Relaxed structures: I4/mmm Ca2ZnN2(001) on P42/mmc PtS(101)

2 cells of Ca2ZnN2(001) on 1 of PtS(101), with [010] along [010]; the film is strained by −1.2% and −2.4% in the plane and +0.8% along its normal. The learned potential PET-MAD placed the film on the substrate, for up to three pairs of terminations. DFT then relaxed up to 6 Å on each side of the interface, with the rest of the substrate held and the rest of the film rigid, and the same atoms of each slab alone.

The interface (16 Ca, 16 N, 16 Pt, 16 S and 8 Zn atoms), relaxed in r2SCAN+rVV10:
72
Lattice="3.4764 0 0 0 7.0396 0 0 0 60.48" pbc="T T F"
S 3.476 3.448 6.608
Pt 1.737 2.14 7.399
Pt 0.002 5.553 7.415
S 0.001 0.762 8.063
S 0.002 5.122 9.618
Pt 0 0.27 10.337
Pt 1.74 3.781 10.333
S 0.002 2.452 11.094
S 0 6.826 12.6
Pt 0 1.975 13.356
Pt 1.738 5.495 13.356
S 0 4.164 14.111
S 0 1.503 15.623
Pt 1.738 0.172 16.378
Pt 0 3.692 16.378
S 0 5.881 17.134
S 0 3.22 18.646
Pt 1.738 1.889 19.401
Pt 0 5.409 19.401
S 0 0.558 20.157
S 0 4.937 21.669
Pt 0 0.086 22.424
Pt 1.738 3.606 22.424
S 0 2.275 23.18
S 0.004 6.654 24.696
Pt 0.005 1.837 25.453
Pt 1.743 5.321 25.497
S 0.005 3.977 26.273
S 0.01 1.365 27.686
Pt 1.748 6.964 28.099
Pt 0.01 3.523 28.57
S 0.01 5.711 28.866
Ca 1.75 1.644 30.667
N 0.011 3.447 30.863
Ca 1.75 5.346 30.966
N 0.011 0.072 31.349
Zn 0.017 3.331 32.736
Zn 0.019 0.033 33.116
N 0.022 3.437 34.579
N 0.023 6.957 34.917
Ca 1.76 1.683 34.992
Ca 1.76 5.205 34.968
Ca 0.022 3.44 37.198
Ca 0.022 6.96 37.198
N 1.761 1.681 37.424
N 1.761 5.2 37.424
Zn 1.761 1.681 39.252
Zn 1.761 5.2 39.252
N 1.76 1.681 41.08
N 1.76 5.2 41.08
Ca 0.022 3.44 41.305
Ca 0.022 6.96 41.305
Ca 1.761 1.681 43.512
Ca 1.761 5.2 43.512
N 0.022 3.441 43.738
N 0.022 6.96 43.738
Zn 0.022 3.44 45.566
Zn 0.022 6.96 45.566
N 0.022 3.44 47.395
N 0.022 6.96 47.395
Ca 1.76 1.681 47.62
Ca 1.76 5.2 47.62
Ca 0.023 3.439 49.804
Ca 0.023 6.959 49.804
N 1.762 1.679 50.018
N 1.762 5.199 50.018
Zn 1.761 1.682 51.838
Zn 1.761 5.202 51.838
N 1.757 1.682 53.664
N 1.757 5.202 53.664
Ca 0.022 3.442 53.93
Ca 0.022 6.961 53.93

The strained slab of I4/mmm Ca2ZnN2(001) alone (16 Ca, 16 N and 8 Zn atoms), relaxed in r2SCAN+rVV10:
40
Lattice="3.4764 0 0 0 7.0396 0 0 0 38.4" pbc="T T F"
Ca 1.765 1.649 7.692
Ca 1.765 5.168 7.692
N 0.025 3.409 7.928
N 0.025 6.929 7.928
Zn 0.028 3.408 9.755
Zn 0.028 6.928 9.754
N 0.03 3.407 11.576
N 0.03 6.927 11.576
Ca 1.768 1.647 11.803
Ca 1.768 5.167 11.803
Ca 0.03 3.407 13.989
Ca 0.03 6.927 13.989
N 1.768 1.647 14.216
N 1.768 5.167 14.216
Zn 1.768 1.647 16.044
Zn 1.768 5.167 16.044
N 1.768 1.647 17.872
N 1.768 5.167 17.872
Ca 0.03 3.407 18.097
Ca 0.03 6.927 18.097
Ca 1.768 1.647 20.304
Ca 1.768 5.167 20.304
N 0.03 3.407 20.53
N 0.03 6.927 20.53
Zn 0.03 3.407 22.358
Zn 0.03 6.927 22.358
N 0.03 3.407 24.186
N 0.03 6.927 24.186
Ca 1.768 1.647 24.412
Ca 1.768 5.167 24.412
Ca 0.03 3.406 26.596
Ca 0.03 6.926 26.596
N 1.77 1.645 26.81
N 1.77 5.165 26.81
Zn 1.768 1.649 28.629
Zn 1.768 5.168 28.629
N 1.765 1.649 30.456
N 1.765 5.169 30.456
Ca 0.03 3.408 30.721
Ca 0.03 6.928 30.721
